Relaxed surfaces of Ni3RhSi4 (Pm)

Miller indices refer to the conventional cell with roughly a = 5.3 Å, b = 3.2 Å, c = 5.9 Å, beta = 90.0°. A slab's termination, or an adsorbate's site, needn't be the most stable one. Unless it was free, the lattice is the bulk crystal's, which may come from another functional.

A (11-1) slab (9 Ni, 3 Rh and 12 Si atoms), relaxed in RPBE with the first 14 atoms held:
24
Lattice="6.278 0 0 -1.7325 6.535 0 0 0 21.6729" pbc="T T F"
Ni 2.854 2.854 6.44
Si 0.679 2.258 6.725
Si 3.034 5.063 6.936
Rh -1 3.943 6.992
Si 0.636 5.666 7.043
Ni 0.111 0.113 7.251
Si 4.555 1.558 7.329
Ni 2.286 1.191 8.185
Ni 1.361 3.806 8.454
Si 5.364 3.386 9.244
Rh 3.638 5.067 9.411
Si 0.573 0.365 9.551
Si 1.322 5.911 9.572
Ni 4.543 1.207 9.719
Si 2.842 2.774 9.89
Ni 0.572 2.379 10.699
Ni -0.347 4.989 10.923
Si 3.732 4.508 11.852
Rh 1.926 6.103 11.857
Si 1.412 0.543 12.069
Ni 3.02 2.246 12.09
Si 5.299 1.18 12.172
Si 1.314 3.871 12.418
Ni -0.86 3.321 12.753

A (11-1) slab (9 Ni, 3 Rh and 12 Si atoms), relaxed in RPBE with the first 14 atoms held:
24
Lattice="6.278 0 0 -1.7325 6.535 0 0 0 21.6729" pbc="T T F"
Ni -0.879 3.329 6.386
Si 1.294 3.893 6.731
Si 5.282 1.196 6.996
Ni 3.005 2.263 7.037
Si 1.4 0.564 7.089
Si 3.718 4.524 7.303
Rh 1.914 6.12 7.311
Ni -0.371 5.01 8.185
Ni 0.555 2.395 8.454
Si 2.832 2.778 9.225
Ni 4.543 1.207 9.454
Si 0.573 0.365 9.621
Si 1.322 5.911 9.601
Rh 3.638 5.067 9.762
Si 5.375 3.383 9.916
Ni 1.385 3.83 10.736
Ni 2.318 1.177 10.963
Si 4.581 1.554 11.838
Ni 0.137 0.108 11.923
Si 0.657 5.67 12.142
Rh -0.977 3.94 12.173
Si 3.057 5.059 12.242
Si 0.703 2.254 12.434
Ni 2.877 2.844 12.72

A (11-1) slab with CO added as an adsorbate (1 C, 9 Ni, 1 O, 3 Rh and 12 Si atoms), relaxed in RPBE with the first 14 atoms held:
26
Lattice="6.278 0 0 -1.7325 6.535 0 0 0 21.6729" pbc="T T F"
Ni 2.854 2.854 6.44
Si 0.679 2.258 6.725
Si 3.034 5.063 6.936
Rh -1 3.943 6.992
Si 0.636 5.666 7.043
Ni 0.111 0.113 7.251
Si 4.555 1.558 7.329
Ni 2.286 1.191 8.185
Ni 1.361 3.806 8.454
Si 5.364 3.386 9.244
Rh 3.638 5.067 9.411
Si 0.573 0.365 9.551
Si 1.322 5.911 9.572
Ni 4.543 1.207 9.719
Si 2.843 2.774 9.883
Ni 0.551 2.388 10.724
Ni -0.336 4.969 10.936
Rh 1.959 6.106 11.846
Si 3.78 4.496 11.864
Si 1.433 0.527 12.063
Si 5.321 1.196 12.15
Ni 3.031 2.234 12.074
Si 1.345 3.885 12.366
Ni -0.797 3.345 12.893
C -0.681 3.243 14.663
O -0.628 3.169 15.816

A (11-1) slab with CO added as an adsorbate (1 C, 9 Ni, 1 O, 3 Rh and 12 Si atoms), relaxed in RPBE with the first 14 atoms held:
26
Lattice="6.278 0 0 -1.7325 6.535 0 0 0 21.6729" pbc="T T F"
Ni -0.879 3.329 6.386
Si 1.294 3.893 6.731
Si 5.282 1.196 6.996
Ni 3.005 2.263 7.037
Si 1.4 0.564 7.089
Si 3.718 4.524 7.303
Rh 1.914 6.12 7.311
Ni -0.371 5.01 8.185
Ni 0.555 2.395 8.454
Si 2.832 2.778 9.225
Ni 4.543 1.207 9.454
Si 0.573 0.365 9.621
Si 1.322 5.911 9.601
Rh 3.638 5.067 9.762
Si 5.374 3.385 9.912
Ni 1.406 3.815 10.772
Ni 2.31 1.199 10.975
Si 4.528 1.573 11.836
Ni 0.089 0.102 11.914
Si 0.619 5.675 12.134
Rh -1.001 3.938 12.16
Si 3.025 5.021 12.216
Si 0.669 2.235 12.412
Ni 2.806 2.796 12.924
C 2.608 2.976 14.681
O 2.508 3.087 15.828
